Relaxed structures from a DFT study of an adlayer of CN on Rh(211)

They can include metastable forms and reference structures, such as a clean host or a free molecule. Learned potentials proposed many of the starting structures, and made any amorphous part.

A slab (C6N6Rh72), relaxed in rev-vdW-DF2 with the first 36 atoms held:
84
Lattice="10.4379 0 0 -2.0876 10.227 0 0 0 25" pbc="T T F"
Rh 9.394 0.852 6
Rh 7.307 2.557 6
Rh 5.219 4.261 6
Rh 3.131 5.966 6
Rh 1.044 7.67 6
Rh -1.044 9.375 6
Rh 3.479 0 6.778
Rh 1.392 1.704 6.778
Rh -0.696 3.409 6.778
Rh 7.654 5.114 6.778
Rh 5.567 6.818 6.778
Rh 3.479 8.523 6.778
Rh 5.915 0.852 7.556
Rh 3.827 2.557 7.556
Rh 1.74 4.261 7.556
Rh -0.348 5.966 7.556
Rh 8.002 7.67 7.556
Rh 5.915 9.375 7.556
Rh 0 0 8.334
Rh 8.35 1.704 8.334
Rh 6.263 3.409 8.334
Rh 4.175 5.114 8.334
Rh 2.088 6.818 8.334
Rh 0 8.523 8.334
Rh 2.436 0.852 9.112
Rh 0.348 2.557 9.112
Rh 8.698 4.261 9.112
Rh 6.611 5.966 9.112
Rh 4.523 7.67 9.112
Rh 2.436 9.375 9.112
Rh 6.959 0 9.89
Rh 4.871 1.704 9.89
Rh 2.783 3.409 9.89
Rh 0.696 5.114 9.89
Rh -1.392 6.818 9.89
Rh 6.959 8.523 9.89
Rh 9.386 0.843 10.625
Rh 7.297 2.546 10.61
Rh 5.211 4.252 10.625
Rh 3.122 5.955 10.61
Rh 1.036 7.661 10.624
Rh -1.053 9.364 10.609
Rh 1.381 1.697 11.418
Rh 9.737 3.397 11.418
Rh 7.645 5.105 11.418
Rh 5.562 6.806 11.418
Rh 3.469 8.515 11.418
Rh 1.386 10.215 11.418
Rh 5.91 0.847 12.192
Rh 3.831 2.56 12.238
Rh 1.736 4.256 12.192
Rh -0.345 5.969 12.237
Rh 7.998 7.665 12.193
Rh 5.918 9.379 12.238
Rh 8.326 1.743 12.974
Rh 6.306 3.393 12.973
Rh 4.151 5.152 12.973
Rh 2.131 6.802 12.973
Rh -0.025 8.561 12.973
Rh -2.045 10.211 12.974
Rh 2.439 0.856 13.703
Rh 8.701 4.265 13.703
Rh 4.526 7.674 13.703
Rh 6.552 5.895 13.948
Rh 0.289 2.485 13.95
Rh 2.376 9.303 13.951
Rh 6.99 0.014 14.548
C 9.502 0.983 14.506
Rh 4.879 1.739 14.547
Rh 2.815 3.423 14.548
C 5.327 4.392 14.506
Rh 0.705 5.148 14.547
Rh -1.361 6.831 14.547
C 1.15 7.801 14.505
Rh 6.967 8.557 14.547
N 8.889 0.234 15.346
N 4.714 3.644 15.346
N 0.536 7.052 15.344
C 0.919 3.255 15.624
C 7.18 6.664 15.624
C 3.006 10.074 15.624
N 5.571 0.43 16.573
N 1.396 3.832 16.577
N 7.637 7.247 16.583

A slab (C6N6Rh72), relaxed in rev-vdW-DF2 with the first 36 atoms held:
84
Lattice="10.4379 0 0 -2.0876 10.227 0 0 0 25" pbc="T T F"
Rh 9.394 0.852 6
Rh 7.307 2.557 6
Rh 5.219 4.261 6
Rh 3.131 5.966 6
Rh 1.044 7.67 6
Rh -1.044 9.375 6
Rh 3.479 0 6.778
Rh 1.392 1.704 6.778
Rh -0.696 3.409 6.778
Rh 7.654 5.114 6.778
Rh 5.567 6.818 6.778
Rh 3.479 8.523 6.778
Rh 5.915 0.852 7.556
Rh 3.827 2.557 7.556
Rh 1.74 4.261 7.556
Rh -0.348 5.966 7.556
Rh 8.002 7.67 7.556
Rh 5.915 9.375 7.556
Rh 0 0 8.334
Rh 8.35 1.704 8.334
Rh 6.263 3.409 8.334
Rh 4.175 5.114 8.334
Rh 2.088 6.818 8.334
Rh 0 8.523 8.334
Rh 2.436 0.852 9.112
Rh 0.348 2.557 9.112
Rh 8.698 4.261 9.112
Rh 6.611 5.966 9.112
Rh 4.523 7.67 9.112
Rh 2.436 9.375 9.112
Rh 6.959 0 9.89
Rh 4.871 1.704 9.89
Rh 2.783 3.409 9.89
Rh 0.696 5.114 9.89
Rh -1.392 6.818 9.89
Rh 6.959 8.523 9.89
Rh 9.394 0.853 10.613
Rh 7.301 2.541 10.602
Rh 5.214 4.244 10.606
Rh 3.127 5.96 10.608
Rh 1.028 7.662 10.606
Rh -1.058 9.367 10.602
Rh 1.388 1.696 11.412
Rh 9.735 3.404 11.412
Rh 7.639 5.102 11.43
Rh 5.559 6.802 11.43
Rh 3.466 8.511 11.43
Rh 1.383 10.209 11.43
Rh 5.923 0.829 12.196
Rh 3.829 2.545 12.2
Rh 1.714 4.229 12.213
Rh -0.36 5.965 12.2
Rh 7.978 7.674 12.196
Rh 5.905 9.363 12.239
Rh 6.308 3.371 12.95
Rh -0.046 8.559 12.95
Rh 8.341 1.746 12.974
Rh 4.198 5.105 12.977
Rh 2.075 6.839 12.977
Rh -2.045 10.226 12.974
Rh 2.423 0.912 13.711
Rh 8.759 4.261 13.711
Rh 0.325 2.529 13.849
Rh 4.492 7.632 13.856
Rh 6.603 5.876 13.962
Rh 2.349 9.349 13.962
Rh 6.992 0.01 14.547
C 9.548 1.041 14.519
Rh 4.878 1.717 14.527
C 5.452 4.314 14.521
C 3.274 6.141 14.5
Rh -1.381 6.827 14.527
C 1.049 7.91 14.521
Rh 6.962 8.558 14.547
Rh 2.834 3.446 14.619
Rh 0.722 5.17 14.619
N 8.912 0.262 15.31
N 4.803 3.567 15.34
N 2.642 5.366 15.315
N 0.447 7.124 15.34
C 7.159 6.676 15.662
C 3.022 10.054 15.662
N 5.625 0.211 16.681
N 7.431 7.262 16.679

A slab (C8N8Rh72), relaxed in rev-vdW-DF2 with the first 36 atoms held:
88
Lattice="10.4379 0 0 -2.0876 10.227 0 0 0 25" pbc="T T F"
Rh 9.394 0.852 6
Rh 7.307 2.557 6
Rh 5.219 4.261 6
Rh 3.131 5.966 6
Rh 1.044 7.67 6
Rh -1.044 9.375 6
Rh 3.479 0 6.778
Rh 1.392 1.704 6.778
Rh -0.696 3.409 6.778
Rh 7.654 5.114 6.778
Rh 5.567 6.818 6.778
Rh 3.479 8.523 6.778
Rh 5.915 0.852 7.556
Rh 3.827 2.557 7.556
Rh 1.74 4.261 7.556
Rh -0.348 5.966 7.556
Rh 8.002 7.67 7.556
Rh 5.915 9.375 7.556
Rh 0 0 8.334
Rh 8.35 1.704 8.334
Rh 6.263 3.409 8.334
Rh 4.175 5.114 8.334
Rh 2.088 6.818 8.334
Rh 0 8.523 8.334
Rh 2.436 0.852 9.112
Rh 0.348 2.557 9.112
Rh 8.698 4.261 9.112
Rh 6.611 5.966 9.112
Rh 4.523 7.67 9.112
Rh 2.436 9.375 9.112
Rh 6.959 0 9.89
Rh 4.871 1.704 9.89
Rh 2.783 3.409 9.89
Rh 0.696 5.114 9.89
Rh -1.392 6.818 9.89
Rh 6.959 8.523 9.89
Rh 9.381 0.845 10.609
Rh 7.295 2.555 10.599
Rh 5.224 4.268 10.614
Rh 3.132 5.955 10.599
Rh 1.04 7.656 10.609
Rh -1.053 9.363 10.621
Rh 1.385 1.693 11.426
Rh 9.737 3.397 11.427
Rh 7.65 5.111 11.432
Rh 5.566 6.813 11.432
Rh 3.469 8.515 11.426
Rh 1.382 10.218 11.426
Rh 5.897 0.858 12.189
Rh 3.823 2.551 12.238
Rh 1.749 4.245 12.189
Rh -0.34 5.957 12.202
Rh 7.977 7.639 12.224
Rh 5.905 9.381 12.202
Rh 8.31 1.747 12.935
Rh 2.138 6.786 12.934
Rh 10.413 0.001 12.995
Rh 6.298 3.409 12.974
Rh 4.169 5.148 12.974
Rh 0.006 8.498 12.995
Rh 8.724 4.3 13.729
Rh 4.556 7.703 13.729
Rh 2.41 0.82 13.839
Rh 0.277 2.536 13.937
Rh 2.429 9.301 13.937
Rh 6.575 5.921 14.081
Rh 6.977 0.061 14.531
C 9.404 1.122 14.505
Rh 4.863 1.725 14.546
Rh 2.807 3.404 14.546
C 5.298 4.357 14.488
Rh 0.753 5.143 14.532
C 1.307 7.733 14.505
C -0.882 9.572 14.505
Rh -1.28 6.898 14.769
Rh 7.016 8.648 14.77
N 8.799 0.377 15.363
N 4.701 3.624 15.35
N 0.698 6.992 15.363
N -1.48 8.84 15.386
C 7.916 5.243 15.49
C 5.641 7.099 15.489
C 0.922 3.235 15.644
C 2.988 10.071 15.644
N 5.428 0.443 16.631
N 1.446 3.694 16.63
N 8.181 4.769 16.555
N 5.122 7.264 16.553

A slab (C8N8Rh72), relaxed in rev-vdW-DF2 with the first 36 atoms held:
88
Lattice="10.4379 0 0 -2.0876 10.227 0 0 0 25" pbc="T T F"
Rh 9.394 0.852 6
Rh 7.307 2.557 6
Rh 5.219 4.261 6
Rh 3.131 5.966 6
Rh 1.044 7.67 6
Rh -1.044 9.375 6
Rh 3.479 0 6.778
Rh 1.392 1.704 6.778
Rh -0.696 3.409 6.778
Rh 7.654 5.114 6.778
Rh 5.567 6.818 6.778
Rh 3.479 8.523 6.778
Rh 5.915 0.852 7.556
Rh 3.827 2.557 7.556
Rh 1.74 4.261 7.556
Rh -0.348 5.966 7.556
Rh 8.002 7.67 7.556
Rh 5.915 9.375 7.556
Rh 0 0 8.334
Rh 8.35 1.704 8.334
Rh 6.263 3.409 8.334
Rh 4.175 5.114 8.334
Rh 2.088 6.818 8.334
Rh 0 8.523 8.334
Rh 2.436 0.852 9.112
Rh 0.348 2.557 9.112
Rh 8.698 4.261 9.112
Rh 6.611 5.966 9.112
Rh 4.523 7.67 9.112
Rh 2.436 9.375 9.112
Rh 6.959 0 9.89
Rh 4.871 1.704 9.89
Rh 2.783 3.409 9.89
Rh 0.696 5.114 9.89
Rh -1.392 6.818 9.89
Rh 6.959 8.523 9.89
Rh 9.378 0.844 10.593
Rh 7.305 2.558 10.614
Rh 5.217 4.263 10.611
Rh 3.116 5.957 10.594
Rh 1.042 7.672 10.614
Rh -1.045 9.377 10.611
Rh 3.48 0.005 11.433
Rh 1.385 1.694 11.444
Rh 9.726 3.401 11.443
Rh 7.655 5.119 11.433
Rh 5.561 6.807 11.444
Rh 3.463 8.515 11.443
Rh 5.893 0.84 12.223
Rh 3.825 2.542 12.222
Rh 1.743 4.271 12.17
Rh -0.37 5.953 12.224
Rh 8 7.655 12.222
Rh 5.918 9.385 12.17
Rh 10.399 0.031 12.933
Rh 8.371 1.68 12.939
Rh 4.136 5.145 12.934
Rh 2.108 6.793 12.939
Rh 6.255 3.411 13.004
Rh -0.008 8.524 13.004
Rh 0.364 2.587 13.777
Rh 4.54 7.7 13.777
Rh 2.37 0.842 13.911
Rh 8.668 4.194 13.943
Rh 6.545 5.955 13.91
Rh 2.406 9.307 13.943
Rh 6.988 0.04 14.539
C 7.54 2.613 14.516
Rh 2.795 3.472 14.537
C 5.231 4.522 14.492
Rh 0.726 5.153 14.539
C 1.277 7.726 14.515
Rh 6.97 8.585 14.538
C -1.032 9.637 14.493
Rh 4.957 1.88 14.731
Rh -1.306 6.993 14.732
N 6.945 1.9 15.401
N 4.636 3.822 15.39
N 0.682 7.013 15.401
N -1.627 8.936 15.39
C 3.875 0.154 15.494
C 8.051 5.267 15.495
C 0.827 3.156 15.58
C 5.002 8.27 15.579
N 1.268 3.764 16.527
N 5.439 8.879 16.528
N 3.663 0.648 16.566
N 7.837 5.761 16.566

A slab (C8N8Rh72), relaxed in rev-vdW-DF2 with the first 36 atoms held:
88
Lattice="10.4379 0 0 -2.0876 10.227 0 0 0 25" pbc="T T F"
Rh 9.394 0.852 6
Rh 7.307 2.557 6
Rh 5.219 4.261 6
Rh 3.131 5.966 6
Rh 1.044 7.67 6
Rh -1.044 9.375 6
Rh 3.479 0 6.778
Rh 1.392 1.704 6.778
Rh -0.696 3.409 6.778
Rh 7.654 5.114 6.778
Rh 5.567 6.818 6.778
Rh 3.479 8.523 6.778
Rh 5.915 0.852 7.556
Rh 3.827 2.557 7.556
Rh 1.74 4.261 7.556
Rh -0.348 5.966 7.556
Rh 8.002 7.67 7.556
Rh 5.915 9.375 7.556
Rh 0 0 8.334
Rh 8.35 1.704 8.334
Rh 6.263 3.409 8.334
Rh 4.175 5.114 8.334
Rh 2.088 6.818 8.334
Rh 0 8.523 8.334
Rh 2.436 0.852 9.112
Rh 0.348 2.557 9.112
Rh 8.698 4.261 9.112
Rh 6.611 5.966 9.112
Rh 4.523 7.67 9.112
Rh 2.436 9.375 9.112
Rh 6.959 0 9.89
Rh 4.871 1.704 9.89
Rh 2.783 3.409 9.89
Rh 0.696 5.114 9.89
Rh -1.392 6.818 9.89
Rh 6.959 8.523 9.89
Rh 9.384 0.847 10.608
Rh 7.299 2.553 10.599
Rh 5.224 4.267 10.614
Rh 3.133 5.954 10.599
Rh 1.044 7.657 10.612
Rh -1.048 9.367 10.62
Rh 1.386 1.694 11.43
Rh 9.734 3.394 11.442
Rh 7.652 5.109 11.429
Rh 5.568 6.814 11.43
Rh 3.471 8.509 11.434
Rh 1.388 10.218 11.425
Rh 5.899 0.856 12.193
Rh 3.823 2.549 12.238
Rh 1.751 4.246 12.189
Rh -0.338 5.953 12.201
Rh 7.98 7.643 12.22
Rh 5.903 9.376 12.199
Rh 8.312 1.727 12.935
Rh 2.142 6.788 12.938
Rh 6.298 3.398 12.968
Rh 4.17 5.152 12.969
Rh 0.005 8.5 12.995
Rh 8.323 10.22 12.997
Rh 8.741 4.267 13.739
Rh 2.41 0.818 13.839
Rh 4.565 7.69 13.762
Rh 0.283 2.517 13.947
Rh 2.431 9.301 13.942
Rh 6.574 5.928 13.976
Rh 6.973 0.069 14.536
C 9.4 1.118 14.523
Rh 4.868 1.734 14.549
Rh 2.814 3.409 14.544
C 5.308 4.382 14.479
Rh 0.755 5.139 14.53
C 1.295 7.735 14.501
C -0.884 9.567 14.506
Rh 7.034 8.661 14.749
Rh -1.313 6.898 14.788
N 4.714 3.645 15.339
N 0.672 6.988 15.344
N 8.783 0.398 15.39
C 7.859 5.311 15.41
N -1.472 8.841 15.401
C 0.938 3.223 15.646
C 5.31 7.471 15.578
C 2.954 10.088 15.657
N 8.213 4.356 16.063
N 1.438 3.728 16.622
N 5.335 0.456 16.663
N 5.686 7.507 16.707

A slab (C8N8Rh72), relaxed in rev-vdW-DF2 with the first 36 atoms held:
88
Lattice="10.4379 0 0 -2.0876 10.227 0 0 0 25" pbc="T T F"
Rh 9.394 0.852 6
Rh 7.307 2.557 6
Rh 5.219 4.261 6
Rh 3.131 5.966 6
Rh 1.044 7.67 6
Rh -1.044 9.375 6
Rh 3.479 0 6.778
Rh 1.392 1.704 6.778
Rh -0.696 3.409 6.778
Rh 7.654 5.114 6.778
Rh 5.567 6.818 6.778
Rh 3.479 8.523 6.778
Rh 5.915 0.852 7.556
Rh 3.827 2.557 7.556
Rh 1.74 4.261 7.556
Rh -0.348 5.966 7.556
Rh 8.002 7.67 7.556
Rh 5.915 9.375 7.556
Rh 0 0 8.334
Rh 8.35 1.704 8.334
Rh 6.263 3.409 8.334
Rh 4.175 5.114 8.334
Rh 2.088 6.818 8.334
Rh 0 8.523 8.334
Rh 2.436 0.852 9.112
Rh 0.348 2.557 9.112
Rh 8.698 4.261 9.112
Rh 6.611 5.966 9.112
Rh 4.523 7.67 9.112
Rh 2.436 9.375 9.112
Rh 6.959 0 9.89
Rh 4.871 1.704 9.89
Rh 2.783 3.409 9.89
Rh 0.696 5.114 9.89
Rh -1.392 6.818 9.89
Rh 6.959 8.523 9.89
Rh 9.381 0.846 10.608
Rh 7.297 2.556 10.6
Rh 5.225 4.268 10.614
Rh 3.132 5.955 10.599
Rh 1.04 7.658 10.61
Rh -1.052 9.364 10.621
Rh 1.384 1.694 11.427
Rh 9.733 3.397 11.44
Rh 7.65 5.11 11.431
Rh 5.566 6.815 11.432
Rh 3.467 8.517 11.423
Rh 1.385 10.221 11.423
Rh 5.898 0.857 12.192
Rh 3.823 2.552 12.238
Rh 1.75 4.246 12.188
Rh -0.338 5.955 12.201
Rh 7.98 7.637 12.223
Rh 5.905 9.377 12.202
Rh 8.312 1.734 12.932
Rh 2.142 6.789 12.935
Rh 6.298 3.406 12.972
Rh 4.172 5.15 12.973
Rh 0.005 8.499 12.996
Rh 8.324 10.223 12.997
Rh 8.738 4.276 13.737
Rh 4.556 7.701 13.734
Rh 2.411 0.82 13.838
Rh 0.283 2.525 13.941
Rh 2.432 9.304 13.934
Rh 6.56 5.944 14.064
Rh 6.975 0.065 14.535
C 9.402 1.125 14.513
Rh 4.863 1.727 14.547
Rh 2.812 3.408 14.545
C 5.307 4.359 14.483
Rh 0.756 5.144 14.53
C 1.3 7.737 14.499
C -0.88 9.573 14.504
Rh -1.305 6.896 14.801
Rh 7.022 8.664 14.771
N 4.707 3.629 15.346
N 0.68 6.995 15.348
N 8.792 0.393 15.377
C 7.91 5.284 15.441
N -1.476 8.845 15.393
C 5.577 7.169 15.49
C 0.933 3.23 15.642
C 2.978 10.071 15.649
N 8.23 4.333 16.113
N 1.428 3.746 16.615
N 5.396 0.418 16.656
N 5.365 7.276 16.661

A slab (C9N9Rh72), relaxed in rev-vdW-DF2 with the first 36 atoms held:
90
Lattice="10.4379 0 0 -2.0876 10.227 0 0 0 25" pbc="T T F"
Rh 9.394 0.852 6
Rh 7.307 2.557 6
Rh 5.219 4.261 6
Rh 3.131 5.966 6
Rh 1.044 7.67 6
Rh -1.044 9.375 6
Rh 3.479 0 6.778
Rh 1.392 1.704 6.778
Rh -0.696 3.409 6.778
Rh 7.654 5.114 6.778
Rh 5.567 6.818 6.778
Rh 3.479 8.523 6.778
Rh 5.915 0.852 7.556
Rh 3.827 2.557 7.556
Rh 1.74 4.261 7.556
Rh -0.348 5.966 7.556
Rh 8.002 7.67 7.556
Rh 5.915 9.375 7.556
Rh 0 0 8.334
Rh 8.35 1.704 8.334
Rh 6.263 3.409 8.334
Rh 4.175 5.114 8.334
Rh 2.088 6.818 8.334
Rh 0 8.523 8.334
Rh 2.436 0.852 9.112
Rh 0.348 2.557 9.112
Rh 8.698 4.261 9.112
Rh 6.611 5.966 9.112
Rh 4.523 7.67 9.112
Rh 2.436 9.375 9.112
Rh 6.959 0 9.89
Rh 4.871 1.704 9.89
Rh 2.783 3.409 9.89
Rh 0.696 5.114 9.89
Rh -1.392 6.818 9.89
Rh 6.959 8.523 9.89
Rh 9.384 0.843 10.604
Rh 7.296 2.559 10.603
Rh 5.216 4.273 10.6
Rh 3.123 5.965 10.591
Rh 1.052 7.666 10.602
Rh -1.043 9.366 10.612
Rh 3.474 0.001 11.428
Rh 1.389 1.699 11.432
Rh 9.724 3.398 11.44
Rh 7.654 5.112 11.439
Rh 5.561 6.821 11.432
Rh 3.47 8.521 11.455
Rh 5.886 0.833 12.205
Rh 3.812 2.551 12.209
Rh 1.731 4.26 12.186
Rh -0.354 5.941 12.22
Rh 7.996 7.629 12.217
Rh 5.902 9.369 12.173
Rh 4.139 5.153 12.929
Rh 2.129 6.804 12.936
Rh 8.34 1.733 12.967
Rh 6.239 3.439 12.976
Rh 0.02 8.498 12.985
Rh 8.344 10.205 12.97
Rh 2.436 0.831 13.837
Rh 4.532 7.792 13.767
Rh 0.325 2.534 13.94
Rh 6.56 5.969 13.948
Rh 8.657 4.262 13.998
Rh 2.436 9.34 13.992
C 9.531 1.035 14.474
C 7.414 2.749 14.506
Rh 2.795 3.44 14.525
C 5.24 4.488 14.471
Rh 0.757 5.133 14.534
C 1.341 7.734 14.529
C -0.86 9.557 14.484
Rh 7.009 0.104 14.647
Rh 4.89 1.821 14.692
Rh -1.261 6.911 14.745
Rh 7.05 8.59 14.773
N 8.91 0.285 15.327
N 6.828 2.016 15.388
N 4.619 3.79 15.353
N 0.748 6.983 15.381
C 5.733 7.064 15.412
N -1.444 8.841 15.386
C 0.949 3.181 15.683
C 2.223 10.185 15.748
C 8.529 5.063 15.785
N 4.725 7.291 16.047
N 1.365 3.599 16.728
N 4.163 0.484 16.804
N 8.445 5.548 16.865

A slab (C9N9Rh72), relaxed in rev-vdW-DF2 with the first 36 atoms held:
90
Lattice="10.4379 0 0 -2.0876 10.227 0 0 0 25" pbc="T T F"
Rh 9.394 0.852 6
Rh 7.307 2.557 6
Rh 5.219 4.261 6
Rh 3.131 5.966 6
Rh 1.044 7.67 6
Rh -1.044 9.375 6
Rh 3.479 0 6.778
Rh 1.392 1.704 6.778
Rh -0.696 3.409 6.778
Rh 7.654 5.114 6.778
Rh 5.567 6.818 6.778
Rh 3.479 8.523 6.778
Rh 5.915 0.852 7.556
Rh 3.827 2.557 7.556
Rh 1.74 4.261 7.556
Rh -0.348 5.966 7.556
Rh 8.002 7.67 7.556
Rh 5.915 9.375 7.556
Rh 0 0 8.334
Rh 8.35 1.704 8.334
Rh 6.263 3.409 8.334
Rh 4.175 5.114 8.334
Rh 2.088 6.818 8.334
Rh 0 8.523 8.334
Rh 2.436 0.852 9.112
Rh 0.348 2.557 9.112
Rh 8.698 4.261 9.112
Rh 6.611 5.966 9.112
Rh 4.523 7.67 9.112
Rh 2.436 9.375 9.112
Rh 6.959 0 9.89
Rh 4.871 1.704 9.89
Rh 2.783 3.409 9.89
Rh 0.696 5.114 9.89
Rh -1.392 6.818 9.89
Rh 6.959 8.523 9.89
Rh 9.388 0.86 10.602
Rh 7.307 2.548 10.589
Rh 5.229 4.258 10.6
Rh 3.136 5.958 10.603
Rh 1.037 7.66 10.602
Rh -1.05 9.375 10.612
Rh 1.395 1.699 11.433
Rh -0.696 3.403 11.45
Rh 7.658 5.11 11.431
Rh 5.566 6.817 11.438
Rh 3.472 8.505 11.441
Rh 1.383 10.224 11.444
Rh 5.915 0.845 12.185
Rh 3.827 2.54 12.206
Rh 1.729 4.228 12.204
Rh -0.349 5.952 12.172
Rh 7.964 7.655 12.215
Rh 5.89 9.364 12.22
Rh 8.327 1.745 12.933
Rh 6.309 3.384 12.925
Rh 10.405 0.009 12.982
Rh 4.207 5.099 12.977
Rh 2.119 6.818 12.966
Rh -0.015 8.511 12.971
Rh 8.818 4.295 13.767
Rh 2.413 0.831 13.916
Rh 6.628 5.919 13.947
Rh 2.422 9.348 13.945
Rh 0.304 2.555 13.954
Rh 4.534 7.632 14
Rh 6.97 0.064 14.534
C 9.39 1.161 14.525
Rh 4.919 1.729 14.526
C 5.446 4.335 14.464
C 3.298 6.117 14.502
C 1.196 7.842 14.48
C -0.923 9.551 14.469
Rh 0.792 5.179 14.642
Rh 2.908 3.47 14.696
Rh 7.018 8.665 14.747
Rh -1.342 6.91 14.768
N 4.881 3.588 15.347
N 0.585 7.081 15.329
N 8.787 0.428 15.383
C 7.858 5.318 15.413
N 2.696 5.386 15.38
N -1.498 8.855 15.394
C 1.43 2.118 15.548
C 2.936 10.092 15.683
C 5.336 7.669 15.791
N 8.288 4.386 16.057
N 5.356 0.369 16.72
N 1.827 1.901 16.654
N 5.823 7.68 16.873

A slab (C9N9Rh72), relaxed in rev-vdW-DF2 with the first 36 atoms held:
90
Lattice="10.4379 0 0 -2.0876 10.227 0 0 0 25" pbc="T T F"
Rh 9.394 0.852 6
Rh 7.307 2.557 6
Rh 5.219 4.261 6
Rh 3.131 5.966 6
Rh 1.044 7.67 6
Rh -1.044 9.375 6
Rh 3.479 0 6.778
Rh 1.392 1.704 6.778
Rh -0.696 3.409 6.778
Rh 7.654 5.114 6.778
Rh 5.567 6.818 6.778
Rh 3.479 8.523 6.778
Rh 5.915 0.852 7.556
Rh 3.827 2.557 7.556
Rh 1.74 4.261 7.556
Rh -0.348 5.966 7.556
Rh 8.002 7.67 7.556
Rh 5.915 9.375 7.556
Rh 0 0 8.334
Rh 8.35 1.704 8.334
Rh 6.263 3.409 8.334
Rh 4.175 5.114 8.334
Rh 2.088 6.818 8.334
Rh 0 8.523 8.334
Rh 2.436 0.852 9.112
Rh 0.348 2.557 9.112
Rh 8.698 4.261 9.112
Rh 6.611 5.966 9.112
Rh 4.523 7.67 9.112
Rh 2.436 9.375 9.112
Rh 6.959 0 9.89
Rh 4.871 1.704 9.89
Rh 2.783 3.409 9.89
Rh 0.696 5.114 9.89
Rh -1.392 6.818 9.89
Rh 6.959 8.523 9.89
Rh 9.385 0.843 10.604
Rh 7.296 2.559 10.604
Rh 5.216 4.273 10.6
Rh 3.123 5.965 10.591
Rh 1.053 7.667 10.603
Rh -1.043 9.366 10.612
Rh 3.475 0.001 11.428
Rh 1.389 1.7 11.432
Rh 9.725 3.398 11.44
Rh 7.654 5.111 11.438
Rh 5.561 6.821 11.432
Rh 3.471 8.521 11.455
Rh 5.886 0.834 12.204
Rh 3.813 2.551 12.21
Rh 1.732 4.26 12.186
Rh -0.353 5.941 12.22
Rh 7.997 7.629 12.217
Rh 5.903 9.37 12.173
Rh 4.139 5.153 12.93
Rh 2.13 6.805 12.936
Rh 8.341 1.733 12.967
Rh 6.24 3.439 12.976
Rh 0.022 8.499 12.985
Rh 8.345 10.205 12.97
Rh 2.437 0.831 13.835
Rh 4.534 7.792 13.768
Rh 0.326 2.534 13.941
Rh 6.561 5.969 13.947
Rh 8.659 4.263 13.998
Rh 2.438 9.341 13.993
C 9.532 1.035 14.473
C 7.416 2.75 14.506
Rh 2.796 3.44 14.527
C 5.241 4.487 14.471
Rh 0.759 5.133 14.533
C 1.343 7.735 14.53
C -0.857 9.559 14.486
Rh 7.01 0.104 14.648
Rh 4.89 1.82 14.693
Rh -1.258 6.912 14.744
Rh 7.051 8.591 14.773
N 8.91 0.285 15.326
N 6.829 2.018 15.387
N 4.621 3.789 15.353
N 0.751 6.983 15.381
C 5.736 7.061 15.411
N -1.442 8.842 15.387
C 0.951 3.181 15.684
C 8.534 5.065 15.785
C 2.245 10.178 15.754
N 4.73 7.293 16.047
N 1.372 3.595 16.728
N 4.193 0.476 16.811
N 8.452 5.549 16.866

A slab (C9N9Rh72), relaxed in rev-vdW-DF2 with the first 36 atoms held:
90
Lattice="10.4379 0 0 -2.0876 10.227 0 0 0 25" pbc="T T F"
Rh 9.394 0.852 6
Rh 7.307 2.557 6
Rh 5.219 4.261 6
Rh 3.131 5.966 6
Rh 1.044 7.67 6
Rh -1.044 9.375 6
Rh 3.479 0 6.778
Rh 1.392 1.704 6.778
Rh -0.696 3.409 6.778
Rh 7.654 5.114 6.778
Rh 5.567 6.818 6.778
Rh 3.479 8.523 6.778
Rh 5.915 0.852 7.556
Rh 3.827 2.557 7.556
Rh 1.74 4.261 7.556
Rh -0.348 5.966 7.556
Rh 8.002 7.67 7.556
Rh 5.915 9.375 7.556
Rh 0 0 8.334
Rh 8.35 1.704 8.334
Rh 6.263 3.409 8.334
Rh 4.175 5.114 8.334
Rh 2.088 6.818 8.334
Rh 0 8.523 8.334
Rh 2.436 0.852 9.112
Rh 0.348 2.557 9.112
Rh 8.698 4.261 9.112
Rh 6.611 5.966 9.112
Rh 4.523 7.67 9.112
Rh 2.436 9.375 9.112
Rh 6.959 0 9.89
Rh 4.871 1.704 9.89
Rh 2.783 3.409 9.89
Rh 0.696 5.114 9.89
Rh -1.392 6.818 9.89
Rh 6.959 8.523 9.89
Rh 9.389 0.86 10.603
Rh 7.308 2.549 10.591
Rh 5.231 4.26 10.6
Rh 3.136 5.956 10.604
Rh 1.037 7.659 10.604
Rh -1.052 9.374 10.612
Rh 1.394 1.7 11.428
Rh 7.658 5.109 11.432
Rh 5.565 6.817 11.439
Rh 3.472 8.503 11.44
Rh 1.387 10.223 11.432
Rh 9.742 3.401 11.455
Rh 5.915 0.844 12.186
Rh 3.824 2.541 12.209
Rh 1.727 4.229 12.205
Rh -0.351 5.953 12.173
Rh 7.963 7.656 12.217
Rh 5.891 9.364 12.221
Rh 8.328 1.743 12.936
Rh 6.308 3.381 12.929
Rh 10.41 0.016 12.985
Rh 4.208 5.096 12.976
Rh 2.117 6.814 12.967
Rh -0.021 8.513 12.97
Rh 2.414 0.849 13.837
Rh 8.816 4.296 13.768
Rh 6.623 5.917 13.947
Rh 2.417 9.348 13.941
Rh 0.313 2.551 13.992
Rh 4.533 7.631 13.999
Rh 6.966 0.065 14.533
C 9.397 1.157 14.529
Rh 4.898 1.723 14.525
C 5.436 4.328 14.47
C 3.298 6.111 14.506
C 1.195 7.841 14.474
C -0.902 9.592 14.485
Rh 0.788 5.184 14.648
Rh 2.893 3.45 14.693
Rh 7.023 8.671 14.745
Rh -1.343 6.922 14.771
N 0.585 7.083 15.327
N 8.78 0.427 15.381
N 4.876 3.58 15.352
C 7.858 5.327 15.412
N 2.698 5.389 15.387
N -1.487 8.877 15.387
C 2.93 10.089 15.683
C 1.178 2.521 15.75
C 5.342 7.666 15.786
N 8.287 4.389 16.049
N 5.352 0.353 16.725
N 1.718 2.485 16.809
N 5.834 7.68 16.866
